Relaxed point defects in Al3O3N (R-3m)

Each is one defect in a periodic cell, named by the atoms that it adds and removes. Nearby atoms may have rearranged, and its site needn't be the most stable one. Unless it was free, the lattice is the bulk crystal's, which may come from another functional.

Al in place of one O atom (Al37N12O35, charge +1), loosely relaxed in r2SCAN:
84
Lattice="5.6169 -6.4859 -4.6515 -2.8085 8.1074 -4.6515 5.6169 6.4859 4.6515" pbc="T T T"
O 2.846 2.864 -8.096
Al 1.405 2.435 -6.96
Al 4.196 2.314 -6.921
N 2.779 1.571 -5.924
O 5.623 1.72 -5.854
O 4.151 -0.852 -5.83
O 1.295 3.995 -5.78
O 4.29 4.001 -5.831
Al 5.634 0.008 -5.169
Al 2.794 4.877 -5.199
Al 5.592 3.255 -4.665
Al -0.004 3.253 -4.635
Al 8.397 8.002 -4.622
Al 4.541 -2.665 -4.248
Al 0.012 6.458 -4.158
Al 2.768 1.682 -4.13
Al 5.594 6.48 -4.144
Al 6.451 -3.73 -3.962
O 7.363 -2.277 -3.485
O 4.283 2.479 -3.507
O 6.916 2.464 -3.528
O -0.014 4.771 -3.46
O 5.604 4.766 -3.511
O -1.456 7.25 -3.464
O 7.059 7.291 -3.453
O 1.45 7.39 -3.506
O 4.133 7.379 -3.492
O 2.759 9.648 -3.514
O 2.716 0.031 -3.407
N 5.591 -0.048 -3.359
O 1.295 2.517 -3.435
N 2.8 4.886 -3.351
N -0.175 9.836 -3.409
N 8.386 4.848 -3.321
N 5.629 9.782 -3.343
Al 5.616 1.613 -2.357
Al 4.211 4.065 -2.359
Al 4.176 -0.798 -2.335
Al 7.028 -0.823 -2.34
Al -0.022 1.639 -2.283
Al 7.003 4.026 -2.336
Al 1.401 4.087 -2.309
Al 9.798 4.064 -2.344
Al 2.805 6.506 -2.345
Al 8.395 6.462 -2.319
Al 1.391 8.932 -2.348
Al 4.205 8.94 -2.322
N 2.804 -1.617 -1.331
N 8.448 -1.581 -1.292
N 5.603 3.231 -1.346
N 2.798 8.131 -1.343
O 5.62 -1.505 -1.151
O 4.311 0.756 -1.188
O 6.93 0.764 -1.187
N -0.003 3.257 -1.201
O 2.812 3.332 -1.171
O 8.43 3.275 -1.194
O 7.032 5.641 -1.159
O 1.503 5.652 -1.173
O 4.148 5.655 -1.177
O 5.595 8.221 -1.155
O 1.318 10.494 -1.2
O 4.266 10.51 -1.15
O 1.32 0.779 -1.117
O 9.916 0.759 -1.133
Al 2.876 1.592 -0.577
Al 8.409 1.581 -0.511
Al 5.581 6.537 -0.469
Al 2.79 11.347 -0.481
Al 5.628 -0.004 -0.018
Al 2.895 4.939 -0.007
Al 8.174 5.046 0.101
Al 5.596 3.244 0.466
Al 2.81 8.143 0.474
O 4.198 4.13 1.168
O 6.972 4.131 1.214
O 2.836 6.467 1.162
O 4.288 8.988 1.181
N 5.605 6.528 1.347
Al 8.349 3.268 2.34
Al 4.205 5.718 2.329
Al 2.899 3.319 2.366
Al 6.979 5.706 2.377
O 5.615 4.947 3.513

Al in place of one O atom (Al37N12O35, charge +3), loosely relaxed in r2SCAN:
84
Lattice="5.6169 -6.4859 -4.6515 -2.8085 8.1074 -4.6515 5.6169 6.4859 4.6515" pbc="T T T"
Al 4.18 -2.381 -6.963
Al 4.214 2.414 -6.909
Al 1.38 2.453 -6.918
Al 5.664 4.919 -6.929
N 2.778 1.656 -5.961
O 4.088 -0.84 -5.797
O 5.616 1.709 -5.841
O 1.281 4.038 -5.786
O 4.301 4.008 -5.819
Al 5.609 -0.031 -5.144
Al 2.807 4.85 -5.14
Al 5.608 3.241 -4.658
Al 2.828 8.053 -4.666
Al -0.027 3.269 -4.624
Al 8.383 8.083 -4.632
Al 4.367 -3.411 -4.237
Al 5.616 6.497 -4.154
Al 2.778 1.673 -4.141
Al -0.024 6.505 -4.133
O 5.585 -4.825 -3.54
O 7.217 -2.348 -3.481
O 2.769 -0.028 -3.456
O 4.277 2.483 -3.489
O 6.932 2.485 -3.495
O 5.608 4.789 -3.507
O -1.512 7.381 -3.47
O 1.46 7.377 -3.503
O 4.156 7.39 -3.493
O 7.074 7.395 -3.467
O 2.801 9.65 -3.51
N 5.608 -0.041 -3.351
O 1.282 2.526 -3.432
O -0.03 4.799 -3.433
N -0.114 9.799 -3.414
N 2.807 4.87 -3.308
N 8.387 4.881 -3.304
Al 4.227 -0.855 -2.358
Al 5.622 1.6 -2.371
Al 4.234 4.079 -2.357
Al 7.008 -0.845 -2.349
Al 1.386 4.108 -2.325
Al 6.969 4.082 -2.346
Al 2.803 6.501 -2.313
Al 8.391 6.512 -2.314
Al 1.403 8.923 -2.329
Al 4.183 8.942 -2.321
Al 5.497 11.424 -2.235
N 2.785 -1.556 -1.305
N 8.44 -1.583 -1.305
N 5.599 3.228 -1.337
N 2.805 8.12 -1.326
O 5.617 -1.577 -1.172
O 4.385 0.696 -1.206
O 6.901 0.723 -1.197
N -0.05 3.237 -1.151
O 1.489 5.623 -1.159
O 4.137 5.63 -1.157
O 7.046 5.655 -1.157
O 5.586 8.245 -1.17
O 1.317 10.494 -1.19
O 4.259 10.518 -1.158
O 9.893 0.79 -1.137
O 1.319 0.884 -1.065
O 2.683 3.242 -1.056
O 8.496 3.297 -1.051
Al 3.01 1.453 -0.555
Al 8.314 1.498 -0.557
Al 5.583 6.53 -0.473
Al 2.77 11.37 -0.473
Al 2.864 4.956 0.031
Al 8.301 5.005 0.032
Al 1.203 2.714 0.186
Al 5.606 3.261 0.478
Al 2.798 8.137 0.487
O 4.164 4.125 1.17
O 7.048 4.142 1.187
O 2.824 6.446 1.173
O 4.274 9.012 1.206
N 8.525 1.759 1.259
N 5.611 6.532 1.348
Al 4.21 5.698 2.33
Al 6.989 5.71 2.338
Al 5.564 8.129 2.324
O 5.617 4.983 3.516

Al in place of one O atom (Al37N12O35, charge +5), loosely relaxed in r2SCAN:
84
Lattice="5.6169 -6.4859 -4.6515 -2.8085 8.1074 -4.6515 5.6169 6.4859 4.6515" pbc="T T T"
Al 4.195 -2.37 -6.973
Al 1.396 2.441 -6.893
Al 4.224 2.415 -6.914
Al 5.672 4.94 -6.896
N 2.796 1.642 -5.967
O 4.069 -0.878 -5.764
O 5.605 1.709 -5.837
O 1.278 4.032 -5.785
O 4.292 4.018 -5.823
Al 5.597 -0.032 -5.146
Al 2.808 4.857 -5.132
Al 5.584 3.243 -4.666
Al 4.433 -3.99 -4.622
Al -0.011 3.262 -4.606
Al 2.812 8.053 -4.63
Al 2.8 1.66 -4.151
Al 0.012 6.484 -4.145
Al 5.621 6.515 -4.145
O 5.653 -4.857 -3.564
O 2.794 -0.086 -3.483
O 4.274 2.482 -3.473
O 6.916 2.488 -3.491
O 5.586 4.799 -3.522
O -1.474 7.351 -3.484
O 1.458 7.392 -3.5
O 4.18 7.438 -3.487
O 7.095 7.412 -3.477
O 2.843 9.667 -3.496
O 7.232 -2.297 -3.441
O 1.311 2.513 -3.443
O -0.021 4.793 -3.434
N -0.116 9.827 -3.404
N 5.562 -0.074 -3.348
N 2.805 4.887 -3.304
N 8.388 4.874 -3.297
Al 0.013 1.637 -2.372
Al 5.605 1.625 -2.383
Al 6.92 4.118 -2.412
Al 6.994 -0.841 -2.332
Al 1.406 4.111 -2.322
Al 4.223 4.092 -2.343
Al 2.778 6.498 -2.295
Al 8.399 6.52 -2.337
Al 1.389 8.932 -2.315
Al 4.138 8.907 -2.261
Al 4.216 -0.697 -2.242
Al 5.443 11.354 -2.175
N 2.831 -1.599 -1.362
N 8.451 -1.542 -1.289
N 5.629 3.244 -1.334
N 2.774 8.11 -1.304
O 5.594 -1.561 -1.156
O 6.82 0.703 -1.222
O 4.365 0.75 -1.165
N 0.016 3.227 -1.163
O 4.122 5.64 -1.155
O 6.991 5.689 -1.216
O 5.578 8.26 -1.181
O 1.308 10.496 -1.181
O 1.339 0.815 -1.113
O 1.475 5.624 -1.147
O 4.235 10.492 -1.145
O 9.862 0.924 -1.044
O 2.688 3.262 -1.037
O 8.579 3.312 -0.95
Al 2.974 1.488 -0.541
Al 8.118 1.512 -0.524
Al 5.546 6.547 -0.484
Al 2.748 11.363 -0.466
Al 8.198 5.042 -0.081
Al 2.863 4.993 0.042
Al 2.828 14.518 0.019
Al 1.238 2.803 0.252
Al 5.599 3.278 0.483
Al 2.793 8.148 0.509
N 8.625 1.844 1.238
O 4.17 4.137 1.18
O 7.125 4.134 1.159
O 2.82 6.468 1.198
O 4.291 9.011 1.222
N 5.603 6.522 1.344
Al 4.207 5.686 2.314
Al 6.998 5.701 2.319
O 5.629 4.975 3.5

Al in place of one O atom (Al37N12O35, charge -1), loosely relaxed in r2SCAN:
84
Lattice="5.6169 -6.4859 -4.6515 -2.8085 8.1074 -4.6515 5.6169 6.4859 4.6515" pbc="T T T"
O 2.931 2.959 -8.148
Al 2.804 -0.004 -6.958
Al 4.234 2.374 -6.958
Al 4.214 -2.434 -6.918
Al 1.439 2.468 -6.925
O 4.139 -0.814 -5.862
N 2.807 1.608 -5.948
O 5.627 1.677 -5.808
O 4.301 3.989 -5.826
O 2.858 6.643 -5.693
O 1.26 3.935 -5.644
Al 2.768 4.879 -5.24
Al 5.614 -0.071 -5.113
Al 5.594 3.226 -4.664
Al 8.426 8.045 -4.623
Al 6.139 -3.499 -4.344
Al 2.813 1.64 -4.153
Al 5.612 6.485 -4.159
Al -0.002 6.503 -4.037
Al 4.192 -2.973 -3.545
O 7.306 -2.37 -3.535
O 6.904 2.448 -3.542
O 1.348 2.451 -3.517
O 4.297 2.468 -3.494
O 0.002 4.787 -3.475
O 5.622 4.769 -3.503
O 7.062 7.341 -3.46
O 1.507 7.358 -3.451
O 4.192 7.403 -3.459
O 2.842 9.656 -3.477
O 2.733 0 -3.416
N 2.845 4.887 -3.362
O -1.481 7.291 -3.421
N 5.582 -0.068 -3.295
N 8.405 4.881 -3.316
N 0.015 9.721 -3.342
N 5.695 9.903 -3.273
Al 7.022 4.022 -2.352
Al 1.452 4.064 -2.398
Al 7.011 -0.847 -2.319
Al 1.36 -0.738 -2.299
Al 0.008 1.63 -2.335
Al 5.628 1.592 -2.323
Al 4.227 4.047 -2.35
Al 2.828 6.498 -2.325
Al 1.42 8.907 -2.308
Al 4.233 8.95 -2.302
Al 4.157 -0.904 -2.224
Al 5.379 11.508 -2.019
N 0.119 3.235 -1.45
O 8.363 3.222 -1.391
N 8.43 -1.629 -1.317
N 5.614 3.236 -1.334
N 2.83 8.118 -1.318
O 2.851 3.309 -1.169
O 1.518 5.636 -1.16
O 4.162 5.642 -1.167
O 5.602 8.203 -1.171
O 1.323 10.487 -1.165
N 2.669 -1.469 -1.142
O 1.319 0.811 -1.133
O 4.336 0.761 -1.138
O 6.98 0.785 -1.139
O 9.92 0.766 -1.13
O 7.069 5.636 -1.134
O 4.218 10.49 -1.082
Al 2.878 1.572 -0.511
Al 8.478 1.691 -0.489
Al 5.612 6.513 -0.472
Al 2.751 11.375 -0.449
Al 5.669 0.033 0.022
Al 2.883 4.896 -0.011
Al 8.332 4.975 0.058
Al 5.605 9.692 0.065
Al 5.604 3.254 0.487
Al 2.804 8.119 0.495
O 4.289 8.957 1.148
O 4.175 4.119 1.165
O 2.815 6.425 1.166
O 6.923 4.144 1.301
N 5.582 6.518 1.339
Al 2.852 3.247 2.32
Al 4.195 5.702 2.345
O 5.57 4.967 3.528

Al in place of one O atom (Al37N12O35, charge -3), loosely relaxed in r2SCAN:
84
Lattice="5.6169 -6.4859 -4.6515 -2.8085 8.1074 -4.6515 5.6169 6.4859 4.6515" pbc="T T T"
O 2.919 2.932 -8.171
Al 2.813 0.006 -6.99
Al 1.396 2.448 -6.95
Al 4.235 2.392 -6.968
O 4.095 -0.836 -5.954
N 2.789 1.614 -5.99
O 5.597 1.868 -5.884
O 4.268 4.07 -5.857
O 1.227 3.898 -5.677
Al 2.711 4.933 -5.345
Al 5.493 -0.844 -4.779
Al 5.572 3.24 -4.711
Al 6.184 -3.58 -4.4
Al 2.834 1.646 -4.198
Al 5.578 6.528 -4.167
Al -0.01 6.482 -4.107
O 7.34 -2.355 -3.552
O 1.343 2.436 -3.551
Al 4.461 -2.683 -3.492
O 4.283 2.514 -3.52
O 6.917 2.544 -3.545
O -0.026 4.767 -3.516
O 5.591 4.807 -3.526
O -1.475 7.29 -3.481
O 7.07 7.315 -3.489
O 1.451 7.369 -3.477
O 2.764 9.657 -3.471
O 2.74 0.022 -3.44
N 2.788 4.89 -3.415
N 8.389 4.895 -3.37
O 4.113 7.332 -3.438
N -0.041 9.787 -3.408
N 5.69 0.102 -3.254
N 5.523 9.638 -3.201
Al 1.438 4.044 -2.439
Al 4.198 4.069 -2.407
Al 7 4.083 -2.382
Al 1.397 -0.789 -2.337
Al 4.187 -0.742 -2.253
Al 5.707 1.666 -2.3
Al 2.73 6.481 -2.347
Al 1.34 8.914 -2.321
Al 4.171 8.858 -2.261
Al 7.05 -0.714 -2.248
Al 5.465 11.356 -2.213
N 0.099 3.205 -1.506
N 5.593 3.292 -1.354
N 8.445 -1.587 -1.323
O 8.348 3.351 -1.349
N 2.753 8.094 -1.325
N 2.714 -1.557 -1.237
O 1.348 0.795 -1.163
O 2.843 3.304 -1.217
O 1.494 5.547 -1.15
O 4.132 5.637 -1.19
O 7.067 5.644 -1.158
O 1.319 10.552 -1.207
O 4.326 0.803 -1.144
O 9.965 0.791 -1.133
O 6.983 0.855 -1.106
O 5.558 8.143 -1.108
O 4.209 10.479 -1.111
O 5.689 -1.391 -1.024
Al 2.876 1.599 -0.548
Al 5.602 6.469 -0.476
Al 2.761 11.376 -0.5
Al 8.803 1.988 -0.238
Al 5.701 0.087 0.023
Al 2.89 4.894 -0.024
Al 8.376 4.884 -0.004
Al 5.572 9.674 0.027
Al 2.823 14.515 0.003
Al 5.598 3.234 0.464
Al 2.731 8.109 0.479
O 4.195 4.134 1.148
O 4.245 8.946 1.131
O 6.96 4.113 1.214
O 2.849 6.437 1.159
N 5.603 6.487 1.33
Al 2.829 3.282 2.311
Al 4.202 5.722 2.338
Al 5.634 8.089 2.274
Al 4.189 10.542 2.295
O 5.594 4.966 3.486

Al in place of one O atom (Al37N12O35, charge +2, atomic moments summing to 0.4 μB), loosely relaxed in r2SCAN:
84
Lattice="5.6169 -6.4859 -4.6515 -2.8085 8.1074 -4.6515 5.6169 6.4859 4.6515" pbc="T T T"
O 2.851 3.071 -8.164
Al 4.2 2.387 -6.932
Al 1.41 2.462 -6.94
N 2.777 1.631 -5.946
O 4.091 -0.83 -5.824
O 5.615 1.708 -5.85
O 1.277 4.018 -5.758
O 4.299 4.003 -5.83
Al 5.601 -0.027 -5.15
Al 2.802 4.859 -5.166
Al 5.596 3.239 -4.666
Al 2.838 8.076 -4.667
Al -0.022 3.261 -4.618
Al 8.394 8.053 -4.626
Al 5.616 6.492 -4.152
Al 4.453 -3.128 -4.076
Al 2.763 1.669 -4.135
Al -0.009 6.485 -4.136
O 7.284 -2.321 -3.478
O 4.268 2.48 -3.498
O 6.914 2.476 -3.515
O 5.601 4.779 -3.511
O -1.485 7.324 -3.469
O 1.465 7.378 -3.501
O 4.162 7.395 -3.488
O 7.066 7.364 -3.463
O 2.805 9.649 -3.511
O 2.751 -0.014 -3.448
N 5.614 -0.043 -3.35
O 1.275 2.523 -3.415
O -0.03 4.785 -3.426
N -0.108 9.805 -3.421
N 2.799 4.873 -3.32
N 8.377 4.879 -3.322
Al 4.228 -0.874 -2.368
Al 5.617 1.6 -2.367
Al 4.225 4.077 -2.369
Al 1.376 -0.763 -2.313
Al 7.025 -0.835 -2.34
Al 1.381 4.101 -2.311
Al 6.982 4.052 -2.339
Al 9.773 4.092 -2.307
Al 2.802 6.504 -2.323
Al 8.388 6.498 -2.317
Al 1.399 8.924 -2.337
Al 4.195 8.942 -2.322
Al 0.06 11.407 -2.281
Al 5.476 11.421 -2.242
N 2.792 -1.571 -1.309
N 8.451 -1.588 -1.3
N 5.572 3.226 -1.343
N 2.803 8.124 -1.331
O 4.374 0.703 -1.203
O 6.93 0.748 -1.187
O 8.394 3.298 -1.179
O 1.486 5.631 -1.162
O 4.135 5.637 -1.165
O 7.033 5.652 -1.161
O 5.589 8.245 -1.176
O 1.317 10.49 -1.197
O 4.256 10.513 -1.156
O 5.639 -1.544 -1.146
O 9.902 0.771 -1.143
O 1.326 0.853 -1.093
N -0.074 3.236 -1.132
O 2.673 3.258 -1.065
Al 2.983 1.483 -0.574
Al 8.369 1.568 -0.558
Al 5.584 6.536 -0.478
Al 2.77 11.368 -0.48
Al 2.874 4.958 0.025
Al 8.272 4.998 0.033
Al 1.123 2.718 0.287
Al 5.597 3.258 0.471
Al 2.796 8.141 0.485
O 4.177 4.131 1.169
O 7.002 4.142 1.2
O 2.831 6.456 1.17
O 4.274 9.006 1.2
N 8.541 1.782 1.267
N 5.606 6.537 1.34
Al 4.214 5.705 2.332
Al 5.561 8.125 2.347
O 5.622 4.974 3.509

Al in place of one O atom (Al37N12O35, charge +4, atomic moments summing to 0.4 μB), loosely relaxed in r2SCAN:
84
Lattice="5.6169 -6.4859 -4.6515 -2.8085 8.1074 -4.6515 5.6169 6.4859 4.6515" pbc="T T T"
Al 4.191 -2.381 -6.972
Al 1.39 2.442 -6.908
Al 4.219 2.413 -6.909
Al 5.668 4.93 -6.914
N 2.787 1.648 -5.962
O 4.076 -0.863 -5.78
O 5.611 1.708 -5.84
O 1.276 4.034 -5.792
O 4.295 4.013 -5.82
Al 5.603 -0.034 -5.146
Al 2.805 4.854 -5.138
Al 5.597 3.241 -4.663
Al -0.02 3.261 -4.612
Al 2.821 8.058 -4.647
Al 8.406 8.071 -4.636
Al 4.361 -3.634 -4.386
Al 2.788 1.668 -4.143
Al -0.007 6.498 -4.138
Al 5.617 6.501 -4.149
O 5.601 -4.828 -3.555
O 7.225 -2.323 -3.462
O 2.786 -0.057 -3.468
O 4.276 2.483 -3.482
O 6.925 2.485 -3.492
O 5.597 4.792 -3.516
O -1.495 7.372 -3.48
O 1.459 7.386 -3.502
O 4.167 7.411 -3.491
O 7.081 7.402 -3.473
O 2.815 9.659 -3.502
N 5.584 -0.056 -3.35
O 1.295 2.519 -3.435
O -0.026 4.798 -3.436
N -0.119 9.813 -3.408
N 2.804 4.877 -3.308
N 8.389 4.874 -3.297
Al 5.616 1.614 -2.375
Al 4.229 4.088 -2.353
Al 6.942 4.099 -2.379
Al 4.221 -0.759 -2.288
Al 6.998 -0.846 -2.345
Al 1.392 4.108 -2.323
Al 2.792 6.5 -2.304
Al 8.395 6.517 -2.331
Al 1.398 8.929 -2.322
Al 4.164 8.927 -2.298
Al 5.468 11.385 -2.203
N 2.81 -1.579 -1.333
N 8.444 -1.559 -1.297
N 5.609 3.238 -1.338
N 2.792 8.117 -1.318
O 5.604 -1.567 -1.165
O 4.375 0.726 -1.184
O 6.863 0.716 -1.208
N -0.026 3.233 -1.151
O 1.483 5.623 -1.154
O 4.13 5.636 -1.156
O 7.023 5.668 -1.185
O 5.585 8.252 -1.177
O 1.312 10.497 -1.185
O 4.249 10.504 -1.153
O 9.895 0.834 -1.108
O 1.334 0.852 -1.087
O 2.683 3.256 -1.047
O 8.539 3.289 -1
Al 8.261 1.454 -0.563
Al 2.995 1.48 -0.545
Al 5.566 6.537 -0.479
Al 2.761 11.366 -0.468
Al 2.866 4.972 0.037
Al 8.253 5.025 -0.023
Al 1.217 2.756 0.218
Al 5.609 3.267 0.478
Al 2.796 8.141 0.494
N 8.562 1.785 1.244
O 4.172 4.131 1.177
O 7.093 4.136 1.172
O 2.822 6.457 1.186
O 4.28 9.009 1.214
N 5.614 6.528 1.344
Al 4.215 5.696 2.325
Al 6.995 5.707 2.331
Al 5.59 8.126 2.314
O 5.627 4.977 3.51

Al in place of one O atom (Al37N12O35, charge -2, atomic moments summing to 0.5 μB), loosely relaxed in r2SCAN:
84
Lattice="5.6169 -6.4859 -4.6515 -2.8085 8.1074 -4.6515 5.6169 6.4859 4.6515" pbc="T T T"
O 2.88 2.954 -8.187
Al 4.217 2.393 -6.965
Al 1.4 2.468 -6.972
O 4.094 -0.83 -5.953
N 2.776 1.623 -5.99
O 5.599 1.865 -5.891
O 4.278 4.063 -5.849
O 1.226 3.92 -5.686
Al 2.727 4.92 -5.317
Al 5.503 -0.832 -4.814
Al 5.581 3.235 -4.705
Al 6.267 -3.57 -4.355
Al 2.827 1.651 -4.199
Al 5.582 6.501 -4.16
Al -0.019 6.485 -4.091
Al 4.498 -2.658 -3.489
O 7.365 -2.318 -3.531
O 1.338 2.448 -3.544
O 4.286 2.502 -3.511
O 6.923 2.518 -3.53
O -0.023 4.768 -3.501
O 5.602 4.791 -3.517
O -1.489 7.3 -3.481
O 7.064 7.312 -3.487
O 1.454 7.377 -3.479
O 4.129 7.354 -3.451
O 2.775 9.662 -3.487
O 2.743 0.024 -3.433
N 2.797 4.891 -3.403
N 8.391 4.874 -3.354
N -0.075 9.808 -3.416
N 5.562 9.712 -3.27
N 5.665 0.061 -3.244
Al 1.435 4.044 -2.426
Al 4.207 4.071 -2.397
Al 7.013 4.067 -2.356
Al 7.04 -0.78 -2.284
Al 5.667 1.661 -2.334
Al 9.811 4.045 -2.33
Al 2.745 6.488 -2.339
Al 8.424 6.492 -2.336
Al 1.347 8.917 -2.319
Al 4.188 8.897 -2.289
Al 4.16 -0.737 -2.233
Al 5.49 11.397 -2.208
N 0.095 3.2 -1.461
N 8.448 -1.586 -1.314
N 5.602 3.274 -1.349
O 8.38 3.319 -1.262
N 2.774 8.109 -1.337
N 2.713 -1.537 -1.225
O 1.331 0.803 -1.158
O 9.927 0.778 -1.15
O 2.837 3.306 -1.198
O 4.149 5.644 -1.194
O 1.324 10.544 -1.207
O 4.337 0.803 -1.142
O 7.001 0.843 -1.113
O 1.502 5.553 -1.148
O 7.076 5.638 -1.149
O 5.566 8.17 -1.143
O 4.228 10.495 -1.132
O 5.682 -1.404 -1.03
Al 2.879 1.589 -0.555
Al 5.613 6.492 -0.486
Al 2.77 11.371 -0.492
Al 8.504 1.709 -0.43
Al 5.672 0.062 0.033
Al 2.913 4.913 -0.023
Al 8.382 4.913 0.025
Al 5.577 9.687 0.025
Al 2.805 14.52 0.002
Al 5.611 3.25 0.468
Al 2.748 8.114 0.466
O 4.253 8.953 1.136
O 4.206 4.136 1.153
O 6.981 4.13 1.216
O 2.848 6.446 1.158
N 5.602 6.5 1.323
Al 2.846 3.287 2.328
Al 4.206 5.713 2.328
Al 7.001 5.708 2.322
Al 5.624 8.098 2.279
O 5.593 4.965 3.489

Al in place of one O atom (Al37N12O35, charge -4, atomic moments summing to 0.5 μB), loosely relaxed in r2SCAN:
84
Lattice="5.6169 -6.4859 -4.6515 -2.8085 8.1074 -4.6515 5.6169 6.4859 4.6515" pbc="T T T"
O 2.885 2.89 -8.143
Al 2.818 -0.003 -6.985
Al 1.416 2.428 -6.95
Al 4.246 2.389 -6.959
O 4.1 -0.845 -5.953
N 2.802 1.594 -5.978
O 5.596 1.832 -5.833
O 4.273 4.06 -5.834
O 1.232 3.879 -5.685
Al 2.705 4.94 -5.371
Al 5.503 -0.808 -4.793
Al 5.575 3.237 -4.69
Al 2.807 -1.62 -4.64
Al 6.205 -3.586 -4.497
Al 2.848 1.632 -4.192
Al 5.573 6.535 -4.163
Al 0.001 6.487 -4.131
O 1.353 2.419 -3.556
O -0.023 4.775 -3.555
Al 4.562 -2.638 -3.454
O 7.353 -2.285 -3.503
O 2.731 -0.003 -3.457
O 4.275 2.525 -3.512
O 6.919 2.541 -3.526
O 5.597 4.814 -3.511
O -1.466 7.273 -3.488
O 7.075 7.285 -3.479
O 1.451 7.361 -3.469
O 2.791 9.661 -3.46
N 2.784 4.904 -3.44
N 8.391 4.886 -3.368
O 4.108 7.339 -3.442
N 0.038 9.744 -3.302
N 5.638 0.115 -3.247
N 5.553 9.634 -3.218
Al 1.442 4.048 -2.454
Al 4.202 4.09 -2.412
Al 7.012 4.071 -2.361
Al 2.738 6.484 -2.359
Al 7.022 -0.722 -2.251
Al 5.663 1.672 -2.279
Al 1.35 8.897 -2.279
Al 4.181 8.867 -2.289
Al 4.143 -0.695 -2.235
Al 5.503 11.341 -2.243
N 0.045 3.221 -1.586
N 5.6 3.307 -1.35
N 2.712 -1.592 -1.261
N 8.438 -1.582 -1.308
O 2.892 3.397 -1.266
O 8.376 3.352 -1.321
N 2.77 8.094 -1.325
O 1.309 0.682 -1.221
O 1.487 5.563 -1.158
O 7.084 5.634 -1.153
O 4.137 5.663 -1.203
O 1.321 10.544 -1.159
O 4.21 0.848 -1.118
O 6.88 0.822 -1.133
O 9.968 0.795 -1.129
O 5.572 8.135 -1.126
O 4.22 10.474 -1.132
O 5.641 -1.373 -1.018
Al 2.705 1.702 -0.465
Al 5.61 6.462 -0.491
Al 2.77 11.361 -0.498
Al 8.987 2.092 -0.166
Al 5.645 0.105 0.022
Al 2.892 4.9 -0.027
Al 5.575 9.666 0.014
Al 2.833 14.5 -0.005
Al 5.605 3.225 0.461
Al 2.727 8.11 0.478
O 4.201 4.13 1.149
O 4.237 8.939 1.091
O 6.981 4.1 1.202
O 2.842 6.455 1.163
N 5.583 6.468 1.308
Al 2.823 3.277 2.322
Al 4.183 5.723 2.341
Al 6.992 5.665 2.302
Al 5.638 8.067 2.259
Al 4.186 10.546 2.259
O 5.576 4.935 3.479

Al in place of one N atom (Al37N11O36, charge +2), loosely relaxed in r2SCAN:
84
Lattice="5.6169 -6.4859 -4.6515 -2.8085 8.1074 -4.6515 5.6169 6.4859 4.6515" pbc="T T T"
Al 4.216 2.435 -7.045
O 4.068 -0.765 -5.863
O 1.368 3.904 -5.859
O 5.525 1.692 -5.81
O 4.224 3.925 -5.808
Al 2.118 1.238 -5.533
Al 5.571 0.007 -5.111
Al 2.793 4.821 -5.113
Al 2.829 -1.595 -4.631
Al 0.026 3.247 -4.632
Al 5.581 3.22 -4.647
Al 2.8 8.1 -4.647
Al 5.614 -3.195 -4.173
Al 0.045 6.464 -4.164
Al 5.575 6.468 -4.213
O 7.091 7.341 -3.653
O 5.633 -4.942 -3.573
O -1.464 7.351 -3.568
O 4.132 -2.412 -3.487
O 7.089 -2.401 -3.495
Al 2.857 1.648 -3.514
O 6.943 2.453 -3.502
O -0.022 4.785 -3.491
O 5.626 4.789 -3.497
O 1.479 7.347 -3.48
O 4.142 7.351 -3.49
O 2.782 9.647 -3.495
N 8.419 4.783 -3.401
N 5.534 9.767 -3.4
O 2.835 -0.179 -3.307
N 5.593 -0.012 -3.299
O 1.258 2.546 -3.313
O 4.375 2.527 -3.347
N 2.794 4.859 -3.299
N -0.005 9.724 -3.306
Al 8.495 6.406 -2.674
Al 6.983 9.021 -2.686
Al 7.027 4.011 -2.384
Al 4.163 8.939 -2.378
Al 4.229 -0.874 -2.272
Al 7.007 -0.823 -2.335
Al 5.655 1.625 -2.286
Al 1.356 4.098 -2.276
Al 4.236 4.093 -2.291
Al 2.789 6.485 -2.328
Al 1.389 8.912 -2.319
Al -0.008 11.338 -2.332
N 8.4 -1.646 -1.355
N 2.817 -1.695 -1.291
N -0.065 3.282 -1.298
N 5.67 3.306 -1.3
N 2.824 8.106 -1.336
O 1.351 0.778 -1.177
O 6.932 0.764 -1.163
O 9.882 0.783 -1.182
O 2.801 3.31 -1.15
O 8.406 3.387 -1.184
O 4.313 10.44 -1.182
O 1.3 10.468 -1.159
O 5.613 -1.56 -1.132
O 4.272 0.783 -1.142
O 1.45 5.645 -1.141
O 4.098 5.624 -1.147
O 7.156 5.857 -1.123
O 5.824 8.132 -1.119
Al 8.39 1.661 -0.559
Al 2.806 11.294 -0.559
Al 2.81 1.627 -0.432
Al 5.514 6.421 -0.42
Al 2.776 4.855 0.013
Al 5.619 3.25 0.496
Al 2.801 8.094 0.475
O 4.129 4.089 1.15
O 4.285 8.945 1.135
O 7.095 4.109 1.153
O 2.799 6.393 1.151
N 5.613 6.48 1.362
Al 8.401 3.243 2.313
Al 7.022 5.623 2.347
Al 4.186 5.657 2.31
Al 5.567 8.132 2.34
Al 4.2 10.52 2.307
O 5.621 4.918 3.469
Al 5.638 6.495 4.54
